Relaxed structures from a DFT study of a neutral Al atom on In's site in clean InP(001)-2×4 with mixed dimers

They can include metastable forms and reference structures, such as a clean host or a free molecule. Learned potentials proposed many of the starting structures, and made any amorphous part.

A slab (AlH24In81P82), relaxed in r2SCAN+rVV10 with the first 56 atoms held:
188
Lattice="16.6476 0 0 0 16.6476 0 0 0 27.5" pbc="T T F"
H 0.994 0 6
H 3.168 0 6
H 7.33 0 6
H 9.317 0 6
H 11.492 0 6
H 15.654 0 6
H 3.168 4.162 6
H 5.155 4.162 6
H 7.33 4.162 6
H 11.492 4.162 6
H 13.479 4.162 6
H 15.654 4.162 6
H 0.994 8.324 6
H 3.168 8.324 6
H 7.33 8.324 6
H 9.317 8.324 6
H 11.492 8.324 6
H 15.654 8.324 6
H 3.168 12.486 6
H 5.155 12.486 6
H 7.33 12.486 6
H 11.492 12.486 6
H 13.479 12.486 6
H 15.654 12.486 6
P 2.081 0 6.929
P 6.243 0 6.929
P 10.405 0 6.929
P 14.567 0 6.929
P 2.081 4.162 6.929
P 6.243 4.162 6.929
P 10.405 4.162 6.929
P 14.567 4.162 6.929
P 2.081 8.324 6.929
P 6.243 8.324 6.929
P 10.405 8.324 6.929
P 14.567 8.324 6.929
P 2.081 12.486 6.929
P 6.243 12.486 6.929
P 10.405 12.486 6.929
P 14.567 12.486 6.929
In 2.081 2.081 8.4
In 6.243 2.081 8.4
In 10.405 2.081 8.4
In 14.567 2.081 8.4
In 2.081 6.243 8.4
In 6.243 6.243 8.4
In 10.405 6.243 8.4
In 14.567 6.243 8.4
In 2.081 10.405 8.4
In 6.243 10.405 8.4
In 10.405 10.405 8.4
In 14.567 10.405 8.4
In 2.081 14.567 8.4
In 6.243 14.567 8.4
In 10.405 14.567 8.4
In 14.567 14.567 8.4
P 4.174 2.043 9.875
P 12.515 2.044 9.877
P 0.021 2.101 9.87
P 8.344 2.109 9.869
P 0.02 6.216 9.867
P 8.344 6.214 9.868
P 4.176 6.279 9.877
P 12.513 6.279 9.879
P 0.021 10.431 9.87
P 4.174 10.369 9.875
P 8.344 10.436 9.869
P 12.515 10.37 9.877
P 0.02 14.542 9.868
P 8.344 14.539 9.868
P 4.175 14.604 9.877
P 12.513 14.604 9.878
In 8.369 -0.001 11.314
In 4.181 4.159 11.31
In 12.558 4.16 11.311
In 0.045 8.322 11.318
In 8.369 8.324 11.311
In 4.18 12.486 11.311
In 12.558 12.487 11.312
In 0.045 16.643 11.325
In 4.229 0.001 11.4
In 12.607 0.002 11.399
In 0.095 4.159 11.356
In 8.419 4.162 11.367
In 4.229 8.325 11.396
In 12.607 8.326 11.395
In 0.094 12.489 11.359
In 8.419 12.489 11.368
P 6.319 0.004 12.832
P 10.467 0.004 12.788
P 2.135 4.161 12.844
P 6.282 4.156 12.76
P 10.504 4.156 12.806
P 14.652 4.162 12.801
P 2.107 8.317 12.834
P 6.319 8.331 12.828
P 10.467 8.332 12.783
P 2.136 12.491 12.848
P 6.282 12.487 12.761
P 10.504 12.487 12.807
P 14.651 12.493 12.805
P 2.109 16.639 12.841
P 14.678 8.318 12.877
P 14.677 16.64 12.884
In 6.286 6.22 14.246
In 10.494 6.247 14.247
In 2.09 2.082 14.315
In 6.315 2.106 14.271
In 10.464 2.079 14.271
In 14.689 2.109 14.315
In 2.088 6.234 14.326
In 14.692 6.209 14.325
In 2.089 10.407 14.308
In 6.314 10.434 14.265
In 10.466 10.407 14.266
In 14.69 10.434 14.308
In 6.288 14.544 14.258
In 14.685 14.535 14.339
In 2.095 14.559 14.339
In 10.492 14.572 14.259
P 4.21 2.104 15.715
P 8.39 2.12 15.741
P 12.57 2.103 15.715
P 4.204 6.212 15.724
P 8.39 6.22 15.662
P 12.577 6.214 15.724
P 4.208 10.433 15.707
P 12.572 10.432 15.707
P 8.39 10.459 15.731
P 4.211 14.538 15.746
P 8.39 14.545 15.68
P 12.57 14.539 15.746
P 0.066 2.1 15.889
P 0.066 6.223 15.91
P 0.066 10.412 15.882
P 0.066 14.548 15.916
In 4.193 0.014 17.142
In 12.601 0.015 17.144
In 4.178 8.333 17.117
In 8.387 8.311 17.094
In 12.616 8.334 17.119
In 8.388 16.629 17.126
In 4.239 4.149 17.229
In 12.532 4.149 17.228
In 8.394 4.212 17.221
In 4.25 12.464 17.24
In 8.394 12.535 17.235
In 12.521 12.464 17.238
In 0.064 0.014 17.389
In 0.07 4.152 17.448
In 0.064 8.328 17.391
In 0.071 12.462 17.432
P 6.291 8.249 18.511
P 10.494 8.25 18.502
P 10.488 16.582 18.548
P 6.297 16.581 18.557
P 6.342 4.22 18.717
P 10.438 4.22 18.724
P 6.348 12.525 18.743
P 10.431 12.526 18.75
P 2.207 0.059 18.846
P 2.216 8.362 18.842
P 14.578 0.058 18.857
P 2.23 4.121 18.907
P 14.549 4.12 18.898
P 14.569 8.361 18.852
P 2.219 12.425 18.899
P 14.56 12.423 18.889
In 3.241 14.584 19.834
In 13.541 14.579 19.834
In 3.306 6.263 19.854
In 13.476 6.259 19.855
In 6.477 2.022 20.032
In 10.305 2.018 20.031
In 3.464 2.065 20.016
In 13.318 2.068 20.016
In 6.459 10.302 20.02
In 10.323 10.298 20.019
In 3.456 10.368 20.005
In 13.326 10.37 20.005
In 6.143 6.305 20.304
In 10.638 6.311 20.302
In 6.053 14.611 20.317
In 10.729 14.617 20.316
Al 8.39 7.511 21.2
In 8.39 15.799 21.356
P 8.391 9.808 21.638
P 8.391 1.687 21.699

A slab (AlH24In81P82), relaxed in r2SCAN+rVV10 with the first 56 atoms held:
188
Lattice="16.6476 0 0 0 16.6476 0 0 0 27.5" pbc="T T F"
H 0.994 0 6
H 3.168 0 6
H 7.33 0 6
H 9.317 0 6
H 11.492 0 6
H 15.654 0 6
H 3.168 4.162 6
H 5.155 4.162 6
H 7.33 4.162 6
H 11.492 4.162 6
H 13.479 4.162 6
H 15.654 4.162 6
H 0.994 8.324 6
H 3.168 8.324 6
H 7.33 8.324 6
H 9.317 8.324 6
H 11.492 8.324 6
H 15.654 8.324 6
H 3.168 12.486 6
H 5.155 12.486 6
H 7.33 12.486 6
H 11.492 12.486 6
H 13.479 12.486 6
H 15.654 12.486 6
P 2.081 0 6.929
P 6.243 0 6.929
P 10.405 0 6.929
P 14.567 0 6.929
P 2.081 4.162 6.929
P 6.243 4.162 6.929
P 10.405 4.162 6.929
P 14.567 4.162 6.929
P 2.081 8.324 6.929
P 6.243 8.324 6.929
P 10.405 8.324 6.929
P 14.567 8.324 6.929
P 2.081 12.486 6.929
P 6.243 12.486 6.929
P 10.405 12.486 6.929
P 14.567 12.486 6.929
In 2.081 2.081 8.4
In 6.243 2.081 8.4
In 10.405 2.081 8.4
In 14.567 2.081 8.4
In 2.081 6.243 8.4
In 6.243 6.243 8.4
In 10.405 6.243 8.4
In 14.567 6.243 8.4
In 2.081 10.405 8.4
In 6.243 10.405 8.4
In 10.405 10.405 8.4
In 14.567 10.405 8.4
In 2.081 14.567 8.4
In 6.243 14.567 8.4
In 10.405 14.567 8.4
In 14.567 14.567 8.4
P 4.174 2.044 9.876
P 12.513 2.046 9.879
P 0.022 2.105 9.872
P 8.344 2.111 9.87
P 0.02 6.213 9.866
P 8.344 6.212 9.867
P 4.176 6.277 9.877
P 12.512 6.278 9.878
P 0.021 10.428 9.871
P 4.174 10.367 9.875
P 8.344 10.434 9.869
P 12.514 10.37 9.877
P 0.021 14.542 9.866
P 8.344 14.54 9.867
P 4.176 14.604 9.877
P 12.512 14.606 9.877
In 8.369 0 11.314
In 4.181 4.16 11.313
In 12.554 4.162 11.316
In 0.044 8.317 11.317
In 8.369 8.321 11.309
In 4.182 12.485 11.309
In 12.558 12.488 11.31
In 0.048 16.644 11.322
In 4.23 0.001 11.398
In 12.603 0.002 11.399
In 0.097 4.162 11.363
In 8.418 4.163 11.37
In 4.229 8.323 11.395
In 12.605 8.324 11.394
In 0.095 12.488 11.356
In 8.42 12.489 11.366
P 6.319 0.005 12.832
P 10.464 0.007 12.791
P 6.282 4.157 12.766
P 10.5 4.163 12.815
P 14.649 4.168 12.804
P 2.107 8.308 12.831
P 6.319 8.324 12.826
P 10.466 8.328 12.782
P 2.137 12.491 12.844
P 6.284 12.484 12.758
P 10.504 12.489 12.806
P 14.652 12.495 12.8
P 2.112 16.632 12.84
P 2.139 4.166 12.854
P 14.677 8.315 12.874
P 14.678 16.644 12.876
In 2.092 2.077 14.31
In 6.317 2.105 14.274
In 10.459 2.081 14.276
In 14.684 2.11 14.309
In 2.094 6.238 14.342
In 6.284 6.219 14.254
In 14.685 6.213 14.332
In 10.486 6.253 14.262
In 2.085 10.402 14.296
In 6.318 10.428 14.258
In 10.467 10.405 14.26
In 14.691 10.434 14.299
In 6.287 14.543 14.252
In 14.694 14.54 14.329
In 2.101 14.553 14.342
In 10.49 14.571 14.261
P 4.209 2.092 15.713
P 12.568 2.113 15.714
P 8.381 6.226 15.683
P 12.57 6.222 15.739
P 4.207 10.419 15.687
P 8.393 10.449 15.726
P 12.575 10.432 15.698
P 8.383 14.545 15.68
P 12.579 14.554 15.731
P 8.387 2.125 15.751
P 4.213 6.217 15.75
P 4.22 14.522 15.751
P 0.063 2.091 15.876
P 0.062 6.227 15.913
P 0.065 10.416 15.869
P 0.07 14.545 15.913
In 4.203 0.002 17.143
In 12.605 0.023 17.139
In 4.187 8.347 17.136
In 8.378 8.316 17.117
In 12.61 8.348 17.13
In 8.387 16.628 17.13
In 4.237 4.132 17.231
In 8.386 4.215 17.239
In 12.517 4.152 17.236
In 4.249 12.436 17.231
In 8.385 12.528 17.224
In 12.548 12.475 17.211
In 0.066 0.011 17.384
In 0.054 4.141 17.428
In 0.061 8.342 17.386
In 0.085 12.458 17.432
P 10.49 8.267 18.523
P 10.493 16.59 18.543
P 6.29 8.348 18.576
P 6.3 16.543 18.567
P 6.329 4.211 18.729
P 10.429 4.227 18.746
P 10.452 12.569 18.696
P 2.211 0.046 18.843
P 2.204 8.409 18.838
P 6.348 12.401 18.755
P 14.581 0.065 18.852
P 2.204 4.087 18.889
P 14.549 4.109 18.891
P 14.572 8.393 18.853
P 2.232 12.389 18.896
P 14.567 12.42 18.878
In 3.197 6.265 19.786
In 13.528 6.27 19.829
In 3.238 14.555 19.803
In 13.555 14.577 19.817
Al 6.553 10.305 19.869
In 3.458 2.048 20.022
In 6.469 1.997 20.036
In 10.29 2.013 20.037
In 13.31 2.062 20.025
In 3.58 10.368 20.019
In 10.25 10.366 19.962
In 13.293 10.394 20.025
In 5.993 6.302 20.301
In 10.71 6.326 20.312
In 6.048 14.532 20.309
In 10.747 14.623 20.305
In 8.326 7.499 21.294
In 8.38 15.748 21.336
P 8.238 10.05 21.505
P 8.38 1.637 21.698

A slab (AlH24In81P82), relaxed in r2SCAN+rVV10 with the first 56 atoms held:
188
Lattice="16.6476 0 0 0 16.6476 0 0 0 27.5" pbc="T T F"
H 0.994 0 6
H 3.168 0 6
H 7.33 0 6
H 9.317 0 6
H 11.492 0 6
H 15.654 0 6
H 3.168 4.162 6
H 5.155 4.162 6
H 7.33 4.162 6
H 11.492 4.162 6
H 13.479 4.162 6
H 15.654 4.162 6
H 0.994 8.324 6
H 3.168 8.324 6
H 7.33 8.324 6
H 9.317 8.324 6
H 11.492 8.324 6
H 15.654 8.324 6
H 3.168 12.486 6
H 5.155 12.486 6
H 7.33 12.486 6
H 11.492 12.486 6
H 13.479 12.486 6
H 15.654 12.486 6
P 2.081 0 6.929
P 6.243 0 6.929
P 10.405 0 6.929
P 14.567 0 6.929
P 2.081 4.162 6.929
P 6.243 4.162 6.929
P 10.405 4.162 6.929
P 14.567 4.162 6.929
P 2.081 8.324 6.929
P 6.243 8.324 6.929
P 10.405 8.324 6.929
P 14.567 8.324 6.929
P 2.081 12.486 6.929
P 6.243 12.486 6.929
P 10.405 12.486 6.929
P 14.567 12.486 6.929
In 2.081 2.081 8.4
In 6.243 2.081 8.4
In 10.405 2.081 8.4
In 14.567 2.081 8.4
In 2.081 6.243 8.4
In 6.243 6.243 8.4
In 10.405 6.243 8.4
In 14.567 6.243 8.4
In 2.081 10.405 8.4
In 6.243 10.405 8.4
In 10.405 10.405 8.4
In 14.567 10.405 8.4
In 2.081 14.567 8.4
In 6.243 14.567 8.4
In 10.405 14.567 8.4
In 14.567 14.567 8.4
P 4.174 2.043 9.875
P 12.514 2.043 9.877
P 0.02 2.102 9.87
P 8.344 2.109 9.869
P 0.02 6.216 9.867
P 8.344 6.214 9.867
P 4.176 6.28 9.877
P 12.513 6.279 9.878
P 0.02 10.431 9.87
P 4.174 10.37 9.875
P 8.344 10.437 9.869
P 12.514 10.371 9.877
P 0.02 14.54 9.868
P 8.344 14.538 9.868
P 4.176 14.603 9.878
P 12.512 14.602 9.88
In 8.371 -0.002 11.314
In 4.182 4.16 11.309
In 12.559 4.159 11.311
In 0.042 8.322 11.317
In 8.37 8.324 11.31
In 4.182 12.486 11.313
In 12.555 12.485 11.316
In 0.045 16.643 11.322
In 4.231 0.001 11.399
In 12.605 0 11.399
In 0.092 4.16 11.356
In 8.421 4.163 11.366
In 4.229 8.327 11.395
In 12.606 8.327 11.394
In 0.092 12.487 11.361
In 8.42 12.489 11.37
P 6.321 0.005 12.832
P 10.466 0.004 12.79
P 2.135 4.163 12.841
P 6.285 4.158 12.759
P 10.505 4.156 12.806
P 14.651 4.165 12.803
P 2.106 8.318 12.83
P 6.32 8.333 12.826
P 10.468 8.332 12.782
P 2.136 12.493 12.848
P 6.284 12.485 12.765
P 10.501 12.483 12.814
P 14.648 12.489 12.808
P 2.11 16.64 12.837
P 14.677 8.317 12.877
P 14.678 16.637 12.881
In 6.29 6.223 14.243
In 10.501 6.248 14.245
In 2.093 2.084 14.31
In 6.322 2.108 14.269
In 10.466 2.08 14.273
In 14.691 2.107 14.309
In 2.082 6.236 14.32
In 14.687 6.212 14.331
In 2.085 10.406 14.306
In 6.319 10.431 14.269
In 10.461 10.401 14.275
In 14.683 10.429 14.312
In 6.29 14.545 14.258
In 14.683 14.534 14.339
In 2.091 14.563 14.337
In 10.491 14.571 14.263
P 4.215 2.107 15.71
P 8.392 2.126 15.746
P 12.575 2.098 15.71
P 4.202 6.218 15.714
P 8.396 6.223 15.657
P 12.574 6.217 15.735
P 4.207 10.437 15.702
P 8.387 10.445 15.749
P 12.566 10.42 15.717
P 4.209 14.547 15.741
P 8.388 14.546 15.684
P 12.569 14.534 15.748
P 0.07 2.098 15.88
P 0.066 6.225 15.909
P 0.064 10.412 15.879
P 0.065 14.549 15.915
In 4.198 0.019 17.141
In 12.602 0.011 17.142
In 4.167 8.338 17.107
In 8.405 8.294 17.116
In 12.598 8.33 17.147
In 8.388 16.632 17.129
In 12.54 4.141 17.224
In 4.24 4.155 17.214
In 8.419 4.222 17.22
In 4.239 12.472 17.229
In 8.392 12.534 17.239
In 12.52 12.457 17.24
In 0.06 0.017 17.385
In 0.076 4.147 17.438
In 0.053 8.332 17.392
In 0.058 12.462 17.431
P 6.281 8.215 18.52
P 10.49 16.574 18.548
P 10.489 8.228 18.557
P 6.297 16.614 18.562
P 10.456 4.217 18.727
P 6.351 4.272 18.713
P 6.333 12.513 18.727
P 2.207 0.064 18.842
P 2.209 8.364 18.839
P 10.432 12.518 18.75
P 14.578 0.056 18.854
P 2.234 4.132 18.897
P 14.564 4.105 18.887
P 14.569 8.371 18.859
P 2.211 12.432 18.893
P 14.555 12.412 18.893
In 13.516 6.249 19.85
In 3.35 6.273 19.802
In 3.24 14.588 19.829
In 13.546 14.573 19.827
In 10.301 2.013 20.021
In 3.46 2.075 19.993
In 13.319 2.065 20.016
Al 6.093 6.306 19.972
In 10.259 10.3 20.038
In 3.446 10.375 19.987
In 13.298 10.368 20.033
In 6.461 2.055 20.057
In 6.439 10.305 20.052
In 6.053 14.61 20.3
In 10.735 14.609 20.315
In 10.696 6.275 20.366
In 8.236 7.359 21.257
In 8.391 15.787 21.346
P 8.392 1.677 21.695
P 8.35 9.894 21.692

A slab (AlH24In81P82), relaxed in r2SCAN+rVV10 with the first 56 atoms held:
188
Lattice="16.6476 0 0 0 16.6476 0 0 0 27.5" pbc="T T F"
H 0.994 0 6
H 3.168 0 6
H 7.33 0 6
H 9.317 0 6
H 11.492 0 6
H 15.654 0 6
H 3.168 4.162 6
H 5.155 4.162 6
H 7.33 4.162 6
H 11.492 4.162 6
H 13.479 4.162 6
H 15.654 4.162 6
H 0.994 8.324 6
H 3.168 8.324 6
H 7.33 8.324 6
H 9.317 8.324 6
H 11.492 8.324 6
H 15.654 8.324 6
H 3.168 12.486 6
H 5.155 12.486 6
H 7.33 12.486 6
H 11.492 12.486 6
H 13.479 12.486 6
H 15.654 12.486 6
P 2.081 0 6.929
P 6.243 0 6.929
P 10.405 0 6.929
P 14.567 0 6.929
P 2.081 4.162 6.929
P 6.243 4.162 6.929
P 10.405 4.162 6.929
P 14.567 4.162 6.929
P 2.081 8.324 6.929
P 6.243 8.324 6.929
P 10.405 8.324 6.929
P 14.567 8.324 6.929
P 2.081 12.486 6.929
P 6.243 12.486 6.929
P 10.405 12.486 6.929
P 14.567 12.486 6.929
In 2.081 2.081 8.4
In 6.243 2.081 8.4
In 10.405 2.081 8.4
In 14.567 2.081 8.4
In 2.081 6.243 8.4
In 6.243 6.243 8.4
In 10.405 6.243 8.4
In 14.567 6.243 8.4
In 2.081 10.405 8.4
In 6.243 10.405 8.4
In 10.405 10.405 8.4
In 14.567 10.405 8.4
In 2.081 14.567 8.4
In 6.243 14.567 8.4
In 10.405 14.567 8.4
In 14.567 14.567 8.4
P 4.174 2.043 9.875
P 12.514 2.043 9.876
P 0.021 2.103 9.87
P 8.344 2.108 9.868
P 0.02 6.215 9.866
P 8.344 6.214 9.868
P 4.176 6.28 9.877
P 12.513 6.279 9.878
P 0.021 10.431 9.87
P 4.174 10.37 9.875
P 8.344 10.437 9.868
P 12.514 10.372 9.876
P 0.02 14.539 9.868
P 8.344 14.538 9.869
P 4.176 14.603 9.878
P 12.514 14.603 9.88
In 4.183 4.16 11.309
In 12.557 4.159 11.311
In 0.045 8.321 11.317
In 8.372 8.326 11.31
In 4.18 12.486 11.314
In 12.559 12.486 11.317
In 0.044 16.643 11.321
In 8.368 16.646 11.315
In 4.228 0.001 11.399
In 12.607 0.001 11.399
In 0.094 4.16 11.356
In 8.422 4.161 11.365
In 4.231 8.327 11.394
In 12.605 8.327 11.394
In 0.094 12.487 11.361
In 8.417 12.488 11.371
P 6.317 0.004 12.833
P 10.467 0.005 12.787
P 2.137 4.165 12.844
P 6.286 4.154 12.757
P 10.505 4.157 12.808
P 14.651 4.161 12.801
P 2.109 8.317 12.831
P 6.321 8.336 12.825
P 10.468 8.331 12.784
P 6.281 12.486 12.766
P 10.503 12.484 12.81
P 14.652 12.487 12.81
P 2.107 16.64 12.838
P 14.677 8.319 12.873
P 2.135 12.492 12.851
P 14.679 16.639 12.883
In 6.3 6.222 14.235
In 2.086 2.084 14.309
In 6.314 2.106 14.271
In 10.464 2.079 14.273
In 14.691 2.108 14.313
In 2.093 6.238 14.326
In 10.497 6.248 14.251
In 14.685 6.212 14.32
In 2.084 10.404 14.307
In 6.315 10.433 14.272
In 10.465 10.404 14.272
In 14.69 10.427 14.315
In 6.282 14.546 14.261
In 14.689 14.535 14.339
In 2.09 14.563 14.339
In 10.491 14.572 14.257
P 4.203 2.104 15.71
P 8.388 2.122 15.74
P 12.573 2.096 15.711
P 4.221 6.214 15.714
P 8.393 6.223 15.664
P 12.577 6.215 15.732
P 4.201 10.43 15.708
P 12.572 10.419 15.713
P 8.39 10.452 15.74
P 4.204 14.545 15.749
P 8.387 14.547 15.676
P 12.57 14.533 15.741
P 0.069 2.104 15.889
P 0.062 6.227 15.895
P 0.068 10.406 15.889
P 0.067 14.55 15.92
In 4.188 0.021 17.148
In 12.6 0.006 17.14
In 4.221 8.329 17.114
In 8.399 8.304 17.111
In 12.608 8.328 17.143
In 8.387 16.628 17.124
In 4.279 4.15 17.215
In 12.54 4.142 17.223
In 8.397 4.215 17.222
In 4.231 12.465 17.236
In 8.394 12.538 17.232
In 12.525 12.458 17.233
In 0.069 0.019 17.392
In 0.065 4.164 17.435
In 0.053 8.318 17.392
In 0.07 12.461 17.437
P 10.494 8.242 18.535
P 6.307 8.279 18.537
P 10.488 16.572 18.541
P 6.293 16.591 18.557
P 6.35 4.232 18.723
P 10.446 4.199 18.712
P 10.436 12.515 18.738
P 6.333 12.552 18.722
P 2.225 8.288 18.84
P 2.207 0.092 18.856
P 14.579 0.052 18.853
P 14.557 4.117 18.895
P 2.24 4.202 18.893
P 14.572 8.36 18.868
P 2.215 12.401 18.905
P 14.558 12.415 18.888
Al 3.138 6.26 19.571
In 3.226 14.587 19.828
In 13.541 14.572 19.83
In 13.479 6.252 19.868
In 6.525 2.033 20.018
In 10.325 2.004 20.033
In 3.489 2.109 20.041
In 13.327 2.061 20.01
In 3.478 10.333 20.034
In 10.289 10.302 20.04
In 6.503 10.356 20.023
In 13.309 10.37 20.023
In 5.79 6.316 20.254
In 10.63 6.277 20.305
In 6.041 14.622 20.312
In 10.728 14.602 20.3
In 8.204 7.386 21.303
In 8.394 15.782 21.354
P 8.411 1.672 21.701
P 8.372 9.932 21.694

A slab (AlH24In81P82), relaxed in r2SCAN+rVV10 with the first 56 atoms held:
188
Lattice="16.6476 0 0 0 16.6476 0 0 0 27.5" pbc="T T F"
H 0.994 0 6
H 3.168 0 6
H 7.33 0 6
H 9.317 0 6
H 11.492 0 6
H 15.654 0 6
H 3.168 4.162 6
H 5.155 4.162 6
H 7.33 4.162 6
H 11.492 4.162 6
H 13.479 4.162 6
H 15.654 4.162 6
H 0.994 8.324 6
H 3.168 8.324 6
H 7.33 8.324 6
H 9.317 8.324 6
H 11.492 8.324 6
H 15.654 8.324 6
H 3.168 12.486 6
H 5.155 12.486 6
H 7.33 12.486 6
H 11.492 12.486 6
H 13.479 12.486 6
H 15.654 12.486 6
P 2.081 0 6.929
P 6.243 0 6.929
P 10.405 0 6.929
P 14.567 0 6.929
P 2.081 4.162 6.929
P 6.243 4.162 6.929
P 10.405 4.162 6.929
P 14.567 4.162 6.929
P 2.081 8.324 6.929
P 6.243 8.324 6.929
P 10.405 8.324 6.929
P 14.567 8.324 6.929
P 2.081 12.486 6.929
P 6.243 12.486 6.929
P 10.405 12.486 6.929
P 14.567 12.486 6.929
In 2.081 2.081 8.4
In 6.243 2.081 8.4
In 10.405 2.081 8.4
In 14.567 2.081 8.4
In 2.081 6.243 8.4
In 6.243 6.243 8.4
In 10.405 6.243 8.4
In 14.567 6.243 8.4
In 2.081 10.405 8.4
In 6.243 10.405 8.4
In 10.405 10.405 8.4
In 14.567 10.405 8.4
In 2.081 14.567 8.4
In 6.243 14.567 8.4
In 10.405 14.567 8.4
In 14.567 14.567 8.4
P 4.176 2.049 9.88
P 0.021 2.105 9.869
P 8.344 2.112 9.87
P 12.513 2.05 9.88
P 0.02 6.216 9.865
P 8.344 6.213 9.866
P 4.177 6.278 9.876
P 12.512 6.278 9.877
P 0.021 10.428 9.869
P 4.175 10.369 9.875
P 8.344 10.435 9.867
P 12.514 10.37 9.876
P 0.02 14.54 9.865
P 8.344 14.536 9.868
P 4.178 14.599 9.88
P 12.511 14.599 9.881
In 8.369 -0.001 11.309
In 4.192 4.166 11.321
In 12.547 4.167 11.321
In 0.045 8.32 11.316
In 8.369 8.323 11.308
In 4.192 12.48 11.319
In 12.547 12.48 11.32
In 0.045 16.644 11.316
In 4.231 0.001 11.394
In 12.605 0.002 11.393
In 0.095 4.162 11.356
In 8.419 4.165 11.369
In 4.231 8.324 11.393
In 12.604 8.325 11.392
In 0.095 12.486 11.355
In 8.419 12.486 11.369
P 6.321 0.006 12.828
P 10.466 0.006 12.783
P 2.138 4.165 12.843
P 6.295 4.174 12.779
P 10.492 4.175 12.824
P 14.65 4.166 12.8
P 2.109 8.314 12.828
P 6.32 8.329 12.823
P 10.466 8.33 12.779
P 2.138 12.491 12.842
P 6.294 12.469 12.778
P 10.493 12.469 12.823
P 14.649 12.492 12.799
P 2.108 16.638 12.829
P 14.676 8.315 12.872
P 14.678 16.639 12.873
In 6.29 14.544 14.249
In 10.49 14.571 14.25
In 2.09 2.079 14.302
In 6.321 2.107 14.266
In 10.459 2.081 14.267
In 14.69 2.106 14.301
In 2.095 6.237 14.326
In 6.311 6.24 14.273
In 14.686 6.212 14.326
In 10.469 6.267 14.273
In 2.096 10.405 14.297
In 6.339 10.412 14.287
In 10.442 10.385 14.288
In 14.684 10.432 14.297
In 14.69 14.537 14.328
In 2.09 14.561 14.329
P 4.209 2.098 15.7
P 8.39 2.139 15.742
P 12.572 2.097 15.7
P 4.212 6.21 15.727
P 12.569 6.212 15.727
P 8.39 6.347 15.741
P 4.213 10.43 15.697
P 12.568 10.429 15.697
P 4.207 14.545 15.729
P 8.39 14.533 15.671
P 12.574 14.546 15.729
P 8.39 10.329 15.805
P 0.066 2.093 15.872
P 0.067 6.221 15.9
P 0.066 10.422 15.858
P 0.066 14.546 15.911
In 4.191 0.013 17.133
In 12.603 0.013 17.134
In 4.245 8.335 17.114
Al 8.389 8.309 17.092
In 12.549 8.336 17.115
In 8.388 16.627 17.116
In 4.24 4.135 17.216
In 12.53 4.136 17.214
In 8.394 4.253 17.206
In 4.242 12.47 17.214
In 8.394 12.499 17.204
In 12.528 12.47 17.212
In 0.064 0.013 17.38
In 0.071 4.142 17.425
In 0.064 8.341 17.356
In 0.071 12.457 17.427
P 6.429 8.262 18.425
P 10.357 8.263 18.417
P 6.295 16.578 18.546
P 10.489 16.579 18.537
P 6.343 4.203 18.701
P 10.437 4.203 18.708
P 6.342 12.537 18.7
P 10.437 12.537 18.707
P 2.207 0.058 18.838
P 14.578 0.056 18.848
P 2.227 8.384 18.796
P 14.559 8.383 18.807
P 2.221 4.103 18.888
P 14.558 4.102 18.878
P 2.223 12.418 18.889
P 14.556 12.417 18.879
In 3.259 6.269 19.782
In 13.522 6.264 19.783
In 3.241 14.58 19.82
In 13.54 14.575 19.82
In 6.489 2.013 20.025
In 10.298 2.008 20.025
In 3.47 2.058 20.012
In 13.313 2.06 20.01
In 6.508 10.317 19.972
In 10.278 10.313 19.972
In 3.495 10.366 19.967
In 13.289 10.368 19.966
In 6.078 6.317 20.223
In 10.703 6.322 20.22
In 6.053 14.6 20.297
In 10.729 14.605 20.294
In 8.39 7.473 21.32
In 8.39 15.77 21.344
P 8.393 1.658 21.695
P 8.392 10.005 21.675
